Relaxed structures from a DFT study of interstitial O near the interface of amorphous Al2O3 on amorphous InGa3Zn2O8

They can include metastable forms and reference structures, such as a clean host or a free molecule. Learned potentials proposed many of the starting structures, and made any amorphous part.

A periodic cell (Al52Ga30In10O159Zn20, charge +1, net moment 1 μB), relaxed in HSE06:
271
Lattice="11 0 0 0 11 0 0 0 25.3497" pbc="T T T"
Ga 8.35 3.947 0.209
O 7.845 9.352 0.224
O 0.284 9.917 0.278
In 2.491 3.89 0.398
O 5.564 7.134 0.647
Zn 7.476 0.288 0.712
Zn 3.581 0.704 0.696
Ga 9.57 9.102 0.939
Ga 5.518 5.192 0.953
Ga 3.427 7.301 0.988
O 3.658 5.435 1.129
O 8.925 5.506 1.124
O 5.806 3.176 1.199
O 1.508 7.727 1.19
In 10.957 6.202 1.277
O 8.971 2.873 1.574
Zn 10.912 2.897 1.644
O 0.322 1.016 1.724
O 2.941 2.312 1.688
O 3.28 10.124 1.744
Zn 1.44 9.7 1.897
O 8.962 10.55 2.136
O 6.251 0.348 2.218
O 9.853 7.811 2.334
O 0.717 4.483 2.355
Ga 6.034 2.098 2.627
O 3.926 7.81 2.741
O 5.97 5.512 2.78
Zn 8.275 6.416 2.755
O 7.211 8.009 3.042
Ga 10.274 0.398 3.123
Zn 8.671 3.677 3.263
Ga 5.595 7.282 3.332
Ga 2.811 2.029 3.47
Ga 3.849 9.889 3.454
In 7.273 10.003 3.479
O 0.36 9.856 3.584
O 4.641 2.547 3.862
O 7.28 2.451 3.931
Zn 4.754 4.58 3.906
O 0.928 6.738 3.871
Ga 10.699 8.096 3.961
O 2.865 0.364 4.138
Ga 1.246 4.826 4.085
O 9.992 1.841 4.274
O 8.675 5.249 4.287
Zn 2.783 7.141 4.276
O 5.409 9.748 4.398
O 1.746 2.962 4.591
O 3.085 5.221 4.663
O 8.607 10.677 4.947
O 2.944 8.917 5
O 5.134 7.214 5.149
Zn 1.593 10.344 5.109
Ga 8.294 1.523 5.203
Ga 5.457 2.459 5.569
O 5.891 4.26 5.615
O 10.024 8.034 5.632
O 0.508 4.711 5.823
Zn 10.691 2.916 5.859
Ga 4.591 8.842 5.961
O 6.629 1.165 6.113
In 7.796 4.985 6.189
Zn 4.796 5.854 6.411
O 8.739 2.865 6.484
In 2.421 3.871 6.526
Zn 10.737 6.349 6.591
O 4.027 2.443 6.744
In 9.097 9.577 6.696
O 0.605 10.309 6.708
O 4.516 10.436 6.986
O 7.082 9.178 7.234
O 0.943 2.485 7.448
Ga 6.285 10.816 7.361
O 9.166 5.74 7.454
O 1.314 7.074 7.489
O 6.303 6.002 7.647
O 3.618 5.086 7.734
Zn 1.51 0.628 7.754
O 4.215 8.041 7.764
Ga 0.861 8.771 7.787
O 8.86 0.269 8.069
Ga 4.431 1.917 8.45
In 8.022 2.213 8.455
O 10.107 8.859 8.45
O 6.111 1.153 8.693
Zn 2.882 6.71 8.676
Ga 3.855 9.774 8.662
In 6.169 7.815 8.768
O 3.136 0.733 8.891
Ga 5.444 4.826 8.94
O 2.043 9.494 8.95
O 7.114 3.98 9.07
Ga 0.358 2.742 9.221
Zn 8.774 5.122 9.216
O 9.631 3.21 9.504
O 5.461 9.681 9.635
O 0.252 0.879 9.707
O 4.488 3.291 9.656
O 1.62 3.945 9.827
Ga 9.591 10.947 9.767
Ga 9.49 7.896 9.874
O 4.87 6.295 9.952
O 7.778 7.289 9.957
O 10.094 6.239 10.318
Zn 1.918 0.052 10.367
Zn 6.277 0.232 10.558
O 8.207 0.995 10.561
O 2.184 6.911 10.652
Ga 3.083 3.34 10.831
O 9.784 9.466 10.945
In 0.764 5.422 11.129
O 2.971 9.829 11.375
O 2.445 1.762 11.561
In 9.118 2.596 11.63
Zn 7.792 6.305 11.725
Ga 4.389 6.378 11.736
O 10.957 3.553 11.941
Ga 2.208 8.299 11.905
O 3.55 4.667 12.037
O 5.319 1.02 12.07
O 8.202 4.459 12.151
O 6.037 6.91 12.405
Zn 3.67 0.169 12.565
O 10.3 1.144 12.83
Ga 1.089 1.552 12.846
Ga 9.842 9.066 12.767
O 8.474 7.837 12.94
O 3.479 7.466 13.004
O 0.624 8.304 12.967
O 0.664 5.616 13.249
Ga 6.19 1.859 13.407
Ga 6.716 8.243 13.517
O 1.956 0.074 13.566
O 8.032 2.12 13.617
Al 0.042 4.046 13.644
O 5.997 3.665 13.701
Al 7.825 4.084 13.833
Zn 4.133 4.171 13.766
O 6.562 10.032 13.789
O 1.277 2.877 14.082
Al 0.738 7.022 14.229
O 9.722 10.039 14.322
Ga 9.442 0.97 14.555
O 9.562 4.044 14.599
O 7.517 5.594 14.808
Al 3.743 7.498 14.837
O 4.23 5.718 15.041
O 5.541 1.359 15.116
O 5.816 7.621 15.103
O 3.356 9.293 15.112
O 10.338 7.263 15.233
Al 1.995 10.469 15.199
O 2.094 6.772 15.277
Al 6.497 10.843 15.32
O 3.32 3.436 15.495
Al 5.905 5.812 15.638
Al 8.798 6.484 15.727
Al 9.969 8.982 15.736
Al 1.465 2.517 15.848
O 8.106 0.36 15.899
O 10.556 1.907 15.886
Al 2.592 5.122 15.896
O 2.3 0.966 16.059
Al 4.837 2.714 16.143
O 8.349 8.231 16.106
O 0.624 9.66 16.096
O 0.893 4.283 16.174
Al 9.878 3.567 16.389
O 5.859 4.148 16.493
O 5.773 9.803 16.526
Al 6.658 8.228 16.739
Al 4.1 9.368 16.737
O 8.165 2.868 16.944
O 9.07 5.195 16.944
O 4.12 7.652 16.994
O 6.792 6.398 17.178
Al 7.396 4.424 17.339
Al 8.081 1.198 17.473
O 4.414 1.941 17.626
O 2.72 5.31 17.647
O 2.918 10.191 17.632
O 1.626 2.529 17.819
Al 1.151 9.609 17.842
Al 2.767 1.03 17.915
Al 2.98 6.989 18.139
O 10.378 3.452 18.218
Al 1.227 4.336 18.179
O 6.652 0.59 18.33
O 1.527 7.942 18.285
O 10.382 9.07 18.397
O 9.462 0.791 18.507
O 6.984 8.547 18.469
O 0.99 0.222 18.638
Al 0.017 1.803 18.565
O 0.191 5.712 18.63
Al 9.541 5.032 18.964
Al 7.392 6.852 18.958
O 7.616 4.794 19.057
Al 10.925 7.406 19.062
Al 5.268 1.562 19.157
O 9.138 6.85 19.261
Al 6.483 10.052 19.385
Al 9.557 10.253 19.431
O 3.525 0.982 19.634
O 4.82 9.343 19.662
O 3.601 6.789 19.761
O 1.924 4.256 20.021
O 6.176 2.858 20.063
O 6.094 6.445 20.096
O 0.523 1.919 20.295
O 8.042 10.084 20.278
Al 1.065 0.2 20.518
Al 6.287 4.668 20.47
O 5.763 0.446 20.619
Al 3.208 5.318 20.552
Al 5.001 7.815 20.649
O 2.243 9.845 20.6
O 9.767 4.585 20.707
Al 3.957 10.569 20.659
O 0.676 7.2 20.802
O 10.558 10.306 20.85
Al 1.413 3.051 21.234
O 4.572 4.465 21.191
Al 6.583 1.808 21.489
Al 10.971 5.67 21.519
Al 1.861 8.397 21.564
O 6.295 8.587 21.646
O 3.612 8.126 21.902
Al 7.668 9.549 21.925
O 8.29 2.237 21.986
O 7.265 4.828 22.015
Al 8.831 3.998 22.118
O 2.777 2.468 22.233
O 2.436 5.808 22.191
O 1.099 0.433 22.315
O 0.53 4.074 22.366
O 3.998 10.927 22.493
Al 4.165 3.523 22.705
O 9.177 9.074 22.738
Al 10.699 10.222 22.655
O 5.66 2.496 22.836
O 9.922 6.124 22.791
O 7.141 0.051 22.883
Al 2.587 0.866 23.056
O 2.905 5.045 23.134
O 0.913 8.866 23.05
O 5.108 6.351 23.304
Al 6.684 5.751 23.424
Al 8.46 1.266 23.488
Al 4.295 7.855 23.492
Al 9.323 7.507 23.583
Al 5.429 10.755 23.555
O 10.002 0.47 23.89
O 9.296 3.786 23.89
O 7.65 7.113 24.028
Al 0.051 4.013 24.053
O 5.429 9.098 24.159
O 4.105 3.375 24.49
O 2.939 7.953 24.616
O 2.16 0.583 24.705
Al 5.745 2.551 24.765
O 6.688 4.585 24.814
Al 1.122 8.398 24.809
O 5.186 0.814 24.929
O 7.561 1.888 24.865
O 0.543 2.615 25.023
O 0.899 5.165 25.048
O 10.337 7.742 25.01
Al 6.643 8.169 25.075
Al 0.449 0.774 25.229

A periodic cell (Al52Ga30In10O159Zn20), relaxed in HSE06:
271
Lattice="11 0 0 0 11 0 0 0 25.3497" pbc="T T T"
O 7.816 9.299 0.236
Ga 8.285 3.936 0.275
O 0.253 9.866 0.296
In 2.468 3.849 0.354
Zn 7.437 0.245 0.692
Zn 3.558 0.667 0.683
O 5.541 7.109 0.674
Ga 5.472 5.17 0.944
Ga 9.541 9.062 0.947
Ga 3.388 7.265 1
O 3.614 5.4 1.14
O 5.743 3.142 1.192
O 8.869 5.489 1.195
In 10.912 6.15 1.232
O 1.471 7.675 1.192
O 8.912 2.847 1.634
O 2.917 2.285 1.672
Zn 10.866 2.847 1.681
O 0.294 0.961 1.754
O 3.248 10.102 1.758
Zn 1.41 9.66 1.904
O 8.93 10.508 2.15
O 6.226 0.323 2.214
O 9.84 7.778 2.347
O 0.643 4.467 2.373
Ga 6.013 2.075 2.616
O 5.933 5.479 2.782
Zn 8.265 6.421 2.803
O 3.888 7.785 2.753
Ga 10.239 0.352 3.144
O 7.179 7.989 3.086
Zn 8.618 3.694 3.292
Ga 5.562 7.25 3.32
Ga 2.783 2.01 3.453
Ga 3.818 9.878 3.467
In 7.243 9.986 3.487
O 0.339 9.819 3.601
O 4.615 2.526 3.858
Zn 4.72 4.551 3.904
O 0.92 6.721 3.926
O 7.235 2.434 3.954
Ga 10.681 8.065 3.974
O 2.835 0.354 4.147
Ga 1.214 4.812 4.087
O 9.978 1.802 4.299
O 8.649 5.245 4.336
Zn 2.773 7.125 4.312
O 5.379 9.75 4.41
O 1.722 2.947 4.58
O 3.064 5.194 4.68
O 2.92 8.912 5.021
O 8.585 10.656 4.954
O 5.09 7.207 5.149
Zn 1.561 10.334 5.115
Ga 8.28 1.507 5.212
Ga 5.461 2.447 5.553
O 5.878 4.253 5.624
O 10 8.017 5.648
O 0.493 4.686 5.837
Zn 10.687 2.887 5.862
Ga 4.57 8.839 5.971
O 6.619 1.15 6.123
In 7.779 4.971 6.233
Zn 4.786 5.84 6.41
O 8.731 2.849 6.498
In 2.419 3.858 6.516
Zn 10.725 6.331 6.591
O 4.029 2.44 6.738
In 9.097 9.575 6.71
O 0.559 10.3 6.708
O 4.51 10.431 6.996
O 7.079 9.175 7.244
Ga 6.278 10.81 7.376
O 0.949 2.466 7.454
O 9.165 5.728 7.483
O 1.299 7.069 7.488
O 3.606 5.085 7.74
O 6.29 6.011 7.651
Zn 1.497 0.598 7.772
O 4.2 8.043 7.787
Ga 0.839 8.761 7.79
O 8.862 0.264 8.09
Ga 4.433 1.923 8.445
In 8.031 2.21 8.476
O 10.098 8.863 8.485
O 6.113 1.161 8.698
Zn 2.86 6.702 8.683
Ga 3.847 9.78 8.676
In 6.165 7.823 8.775
O 3.143 0.741 8.896
Ga 5.441 4.832 8.943
O 2.022 9.536 8.916
O 7.116 3.987 9.056
Ga 0.366 2.746 9.221
Zn 8.778 5.119 9.246
O 9.641 3.215 9.526
O 5.465 9.695 9.634
O 0.254 0.886 9.718
O 4.488 3.301 9.651
O 1.608 3.963 9.839
Ga 9.598 10.944 9.789
Ga 9.483 7.92 9.925
O 4.873 6.3 9.965
O 7.766 7.329 9.981
Zn 1.924 0.067 10.374
O 10.05 6.247 10.377
Zn 6.294 0.238 10.556
O 8.217 1.008 10.569
O 2.108 6.933 10.621
Ga 3.083 3.364 10.827
O 9.796 9.484 10.993
In 0.738 5.429 11.162
O 2.987 9.818 11.338
O 2.457 1.774 11.538
In 9.149 2.594 11.661
Zn 7.852 6.32 11.746
Ga 4.461 6.377 11.761
Ga 2.212 8.293 11.891
O 10.975 3.564 11.992
O 3.576 4.682 12.034
O 5.342 1.028 12.062
O 8.215 4.459 12.145
O 6.093 6.921 12.423
Zn 3.701 0.164 12.528
O 10.327 1.108 12.829
Ga 1.109 1.554 12.833
Ga 9.877 9.107 12.841
O 3.514 7.479 12.968
O 8.522 7.851 12.968
O 0.651 8.33 12.99
O 0.657 5.652 13.28
Ga 6.22 1.864 13.4
O 2.005 0.076 13.527
Ga 6.769 8.259 13.542
O 8.061 2.12 13.612
O 6.022 3.673 13.69
Al 0.093 4.064 13.71
Al 7.851 4.099 13.834
Zn 4.152 4.169 13.763
O 6.608 10.052 13.789
O 1.331 2.865 14.063
Al 0.742 7.063 14.268
O 9.753 10.043 14.419
Ga 9.479 0.964 14.579
O 9.571 4.042 14.598
O 7.545 5.625 14.79
Al 3.779 7.512 14.804
O 4.258 5.735 15.017
O 5.567 1.373 15.104
O 5.82 7.639 15.098
O 3.421 9.302 15.096
Al 2.072 10.493 15.163
O 2.135 6.804 15.258
O 10.377 7.304 15.319
Al 6.529 10.86 15.324
O 3.353 3.461 15.484
Al 5.93 5.825 15.625
Al 8.813 6.523 15.732
Al 1.503 2.531 15.836
O 8.122 0.396 15.915
O 10.588 1.922 15.874
Al 2.601 5.145 15.878
Al 10.015 9.019 15.912
O 2.366 0.991 16.024
O 0.73 9.687 16.046
Al 4.872 2.738 16.125
O 0.902 4.301 16.075
O 8.338 8.252 16.094
Al 9.915 3.587 16.387
O 5.903 4.163 16.466
O 5.801 9.821 16.521
Al 6.662 8.238 16.741
Al 4.137 9.366 16.737
O 9.094 5.214 16.928
O 8.2 2.896 16.963
O 4.154 7.663 17.043
O 6.804 6.407 17.164
Al 7.422 4.449 17.347
Al 8.101 1.231 17.486
O 4.465 1.986 17.613
O 2.725 5.328 17.617
O 2.985 10.242 17.613
O 1.66 2.551 17.772
Al 1.237 9.674 17.777
Al 2.828 1.075 17.896
O 10.333 9.138 18.141
O 10.439 3.495 18.208
Al 1.274 4.355 18.233
Al 2.992 6.986 18.174
O 1.559 8.014 18.248
O 6.677 0.606 18.335
O 9.489 0.836 18.509
O 6.97 8.557 18.465
O 1.016 0.235 18.615
Al 0.068 1.837 18.581
O 0.243 5.789 18.551
Al 9.592 5.114 18.91
Al 7.393 6.863 18.947
Al 10.926 7.485 18.938
O 7.654 4.845 19.055
O 9.154 6.936 19.134
Al 5.305 1.593 19.156
Al 6.489 10.059 19.389
Al 9.567 10.261 19.362
O 3.594 1 19.597
O 4.828 9.348 19.68
O 3.559 6.742 19.811
O 1.911 4.209 19.98
O 6.196 2.899 20.061
O 6.107 6.464 20.103
O 0.6 1.927 20.286
O 8.067 10.067 20.252
Al 1.067 0.216 20.516
Al 6.322 4.697 20.511
O 5.806 0.474 20.63
O 9.869 4.782 20.635
O 2.286 9.898 20.598
Al 3.09 5.312 20.714
O 0.548 7.472 20.684
Al 4.981 7.803 20.66
Al 3.991 10.607 20.652
O 10.574 10.263 20.778
O 4.577 4.516 21.237
Al 1.369 3.114 21.347
Al 0.016 5.918 21.432
Al 6.626 1.863 21.489
Al 1.857 8.445 21.531
O 6.282 8.597 21.651
O 3.581 8.078 21.913
Al 7.669 9.543 21.907
O 8.33 2.245 22.009
O 7.38 4.804 22.009
O 1.83 5.835 21.993
Al 9.098 4.015 22.134
O 2.781 2.305 22.204
O 1.052 0.357 22.324
O 10.991 3.567 22.386
O 2.288 4.544 22.493
O 4.005 10.863 22.491
Al 4.101 3.462 22.637
Al 10.675 10.178 22.622
O 9.171 9.03 22.713
O 5.647 2.493 22.822
O 9.977 6.104 22.784
O 7.156 0.016 22.904
Al 2.558 0.759 23.05
O 0.901 8.832 23.049
O 5.107 6.314 23.32
Al 6.689 5.677 23.402
Al 8.457 1.259 23.497
Al 4.271 7.806 23.496
Al 5.436 10.719 23.546
Al 9.307 7.462 23.571
O 9.979 0.419 23.908
O 9.214 3.852 24.036
O 7.643 7.054 24.028
Al 10.981 3.896 24.091
O 5.407 9.06 24.168
O 4.065 3.429 24.424
O 2.919 7.915 24.63
O 2.127 0.514 24.708
Al 5.715 2.556 24.731
O 6.63 4.549 24.832
Al 1.1 8.357 24.801
O 5.143 0.809 24.898
O 7.529 1.849 24.877
O 0.883 5.095 25.006
O 10.309 7.698 25.011
O 0.512 2.551 25.102
Al 6.621 8.113 25.061
Al 0.416 0.716 25.241

A periodic cell (Al52Ga30In10O159Zn20), relaxed in HSE06:
271
Lattice="11 0 0 0 11 0 0 0 25.3497" pbc="T T T"
O 7.838 9.332 0.224
In 2.522 3.873 0.348
Ga 8.333 3.975 0.278
O 0.264 9.884 0.303
Zn 7.476 0.262 0.705
Zn 3.568 0.664 0.673
O 5.549 7.167 0.662
Ga 5.511 5.216 0.934
Ga 9.559 9.075 0.941
Ga 3.424 7.305 0.981
O 3.654 5.432 1.111
O 5.779 3.163 1.192
O 8.915 5.521 1.186
In 10.957 6.178 1.238
O 1.5 7.699 1.177
O 8.949 2.875 1.63
O 2.95 2.298 1.656
Zn 10.904 2.868 1.685
O 3.261 10.106 1.75
O 0.316 0.98 1.761
Zn 1.423 9.659 1.91
O 6.249 0.338 2.216
O 8.951 10.526 2.151
O 9.866 7.798 2.339
O 0.684 4.484 2.366
Ga 6.035 2.09 2.617
O 5.958 5.508 2.771
Zn 8.291 6.426 2.806
O 3.91 7.798 2.75
O 7.211 8.001 3.088
Ga 10.259 0.369 3.15
Zn 8.657 3.685 3.309
Ga 5.586 7.277 3.328
Ga 2.808 2.023 3.442
Ga 3.836 9.883 3.46
In 7.266 10 3.491
O 0.357 9.834 3.606
O 4.636 2.543 3.852
Zn 4.753 4.573 3.903
O 0.933 6.733 3.912
O 7.258 2.441 3.955
Ga 10.695 8.08 3.977
O 2.856 0.364 4.135
Ga 1.238 4.822 4.085
O 9.987 1.825 4.3
O 8.663 5.247 4.339
Zn 2.787 7.136 4.301
O 5.398 9.744 4.399
O 1.747 2.957 4.57
O 3.085 5.208 4.671
O 2.938 8.921 5.015
O 8.611 10.665 4.959
Zn 1.587 10.348 5.119
Ga 8.29 1.511 5.223
O 5.113 7.21 5.152
Ga 5.471 2.452 5.555
O 5.888 4.259 5.623
O 10.007 8.017 5.646
O 0.508 4.691 5.83
Zn 10.684 2.904 5.877
Ga 4.588 8.841 5.97
O 6.623 1.146 6.114
In 7.785 4.975 6.24
Zn 4.787 5.85 6.419
O 8.737 2.846 6.514
In 2.43 3.858 6.513
Zn 10.733 6.332 6.594
O 4.038 2.442 6.735
In 9.107 9.574 6.719
O 0.569 10.297 6.703
O 4.523 10.431 6.99
O 7.086 9.175 7.239
Ga 6.29 10.812 7.382
O 0.954 2.47 7.455
O 9.179 5.718 7.488
O 1.316 7.066 7.477
O 3.608 5.084 7.741
O 6.295 6.011 7.656
Zn 1.495 0.597 7.774
O 4.21 8.039 7.784
Ga 0.848 8.755 7.786
O 8.864 0.257 8.106
Ga 4.437 1.922 8.445
In 8.042 2.211 8.504
O 10.109 8.842 8.483
O 6.119 1.166 8.698
Zn 2.856 6.692 8.702
Ga 3.856 9.776 8.668
In 6.17 7.824 8.779
O 3.148 0.734 8.882
O 2.031 9.526 8.912
Ga 5.444 4.831 8.95
O 7.122 3.991 9.056
Ga 0.374 2.741 9.225
Zn 8.784 5.12 9.256
O 9.656 3.22 9.55
O 5.477 9.702 9.626
O 0.259 0.879 9.716
O 4.486 3.299 9.651
Ga 9.597 10.951 9.812
O 1.601 3.957 9.862
Ga 9.491 7.915 9.932
O 4.866 6.296 9.971
O 7.77 7.329 9.983
Zn 1.934 0.049 10.366
O 10.047 6.241 10.397
Zn 6.3 0.245 10.561
O 8.222 1.026 10.579
O 2.091 6.91 10.632
Ga 3.083 3.351 10.834
O 9.79 9.481 11.001
In 0.719 5.402 11.209
O 2.991 9.794 11.333
O 2.458 1.746 11.514
In 9.177 2.606 11.695
Zn 7.855 6.316 11.749
Ga 4.457 6.359 11.771
Ga 2.203 8.276 11.893
O 3.581 4.661 12.047
O 5.342 1.019 12.071
O 10.993 3.558 12.083
O 8.194 4.451 12.142
O 6.09 6.907 12.428
Zn 3.702 0.144 12.523
O 10.32 1.067 12.825
Ga 1.099 1.529 12.805
Ga 9.87 9.106 12.855
O 3.508 7.467 12.973
O 8.518 7.843 12.982
O 0.643 8.333 12.998
O 0.68 5.66 13.307
Ga 6.215 1.853 13.415
O 2.01 0.055 13.52
Ga 6.759 8.243 13.55
O 8.056 2.104 13.62
O 6.013 3.659 13.701
Zn 4.136 4.136 13.78
Al 7.847 4.088 13.833
O 6.589 10.033 13.794
Al 0.179 4.071 13.852
O 1.402 2.796 14.037
Al 0.738 7.077 14.287
O 9.738 10.032 14.441
Ga 9.474 0.95 14.581
O 9.555 4.022 14.591
O 7.53 5.608 14.798
Al 3.772 7.505 14.806
O 4.229 5.715 15.023
O 5.551 1.356 15.121
O 5.795 7.615 15.101
O 3.428 9.294 15.113
Al 2.079 10.484 15.156
O 2.129 6.828 15.283
O 10.371 7.301 15.344
Al 6.512 10.839 15.329
O 3.341 3.447 15.524
Al 5.906 5.799 15.621
Al 8.804 6.514 15.725
Al 1.544 2.532 15.814
O 0.865 4.313 15.845
O 8.103 0.388 15.912
O 10.597 1.916 15.883
Al 2.566 5.149 15.871
Al 10.001 9.018 15.944
O 2.366 0.975 16.047
O 0.739 9.674 16.032
O 8.314 8.232 16.093
Al 4.854 2.709 16.155
Al 9.894 3.577 16.365
O 5.881 4.138 16.471
O 5.793 9.796 16.527
Al 6.645 8.213 16.745
Al 4.133 9.34 16.76
O 9.086 5.203 16.924
O 8.192 2.888 16.958
O 4.135 7.636 17.069
O 6.774 6.375 17.165
Al 7.403 4.438 17.334
Al 8.066 1.222 17.477
O 2.651 5.308 17.62
O 2.987 10.224 17.635
O 4.448 1.965 17.655
O 1.667 2.597 17.761
Al 1.245 9.659 17.756
Al 2.815 1.059 17.907
O 10.292 9.153 18.079
O 10.457 3.511 18.177
Al 2.959 6.967 18.19
O 1.518 7.991 18.232
O 6.656 0.585 18.332
Al 1.296 4.348 18.388
O 9.48 0.847 18.47
Al 0.048 1.828 18.5
O 6.933 8.522 18.474
O 1.012 0.238 18.569
O 0.244 5.774 18.642
Al 9.566 5.092 18.885
Al 7.348 6.828 18.936
Al 10.855 7.499 18.89
O 7.63 4.808 19.048
O 9.108 6.901 19.053
Al 5.293 1.552 19.193
Al 9.566 10.284 19.333
Al 6.468 10.026 19.405
O 3.539 0.976 19.644
O 4.791 9.331 19.645
O 3.548 6.732 19.826
O 6.224 2.842 20.092
O 1.956 4.249 20.115
O 6.086 6.421 20.115
O 0.584 1.934 20.212
O 8.075 10.087 20.211
Al 1.079 0.206 20.467
Al 6.339 4.65 20.518
O 5.799 0.427 20.623
O 9.835 4.755 20.616
O 0.262 7.648 20.626
Al 4.993 7.806 20.646
O 2.221 9.821 20.59
Al 3.92 10.528 20.655
Al 3.156 5.361 20.843
O 10.542 10.362 20.763
Al 1.322 3.06 21.299
O 4.611 4.441 21.265
Al 10.875 6.03 21.349
Al 6.706 1.772 21.49
Al 1.808 8.297 21.524
O 6.334 8.626 21.556
O 1.607 6.338 21.879
O 3.627 8.156 21.886
Al 7.703 9.577 21.872
O 8.391 2.285 22.011
O 7.37 4.806 22.027
Al 9.094 4.107 22.161
O 1.074 0.449 22.263
O 2.73 2.476 22.279
O 0.155 3.733 22.401
O 2.567 5.474 22.531
O 3.985 10.947 22.472
Al 4.235 3.365 22.632
Al 10.704 10.222 22.588
O 9.825 6.101 22.72
O 9.186 9.075 22.707
O 7.183 0.082 22.839
O 5.713 2.397 22.834
Al 2.549 0.836 23.04
O 0.903 8.888 23.04
O 5.167 6.388 23.311
Al 6.721 5.724 23.406
Al 8.512 1.311 23.499
Al 4.276 7.843 23.471
Al 5.441 10.788 23.508
Al 9.31 7.505 23.561
O 10.025 0.455 23.899
O 9.269 3.833 24.032
O 7.659 7.104 24.039
Al 0.033 3.915 24.11
O 5.436 9.117 24.104
O 4.131 3.456 24.398
O 2.942 7.976 24.62
O 2.134 0.532 24.69
Al 5.767 2.552 24.762
O 6.679 4.588 24.837
Al 1.118 8.395 24.782
O 5.161 0.824 24.908
O 7.563 1.855 24.883
O 0.926 5.115 25.013
O 10.34 7.708 24.985
Al 6.622 8.168 25.035
O 0.553 2.566 25.106
Al 0.433 0.731 25.25
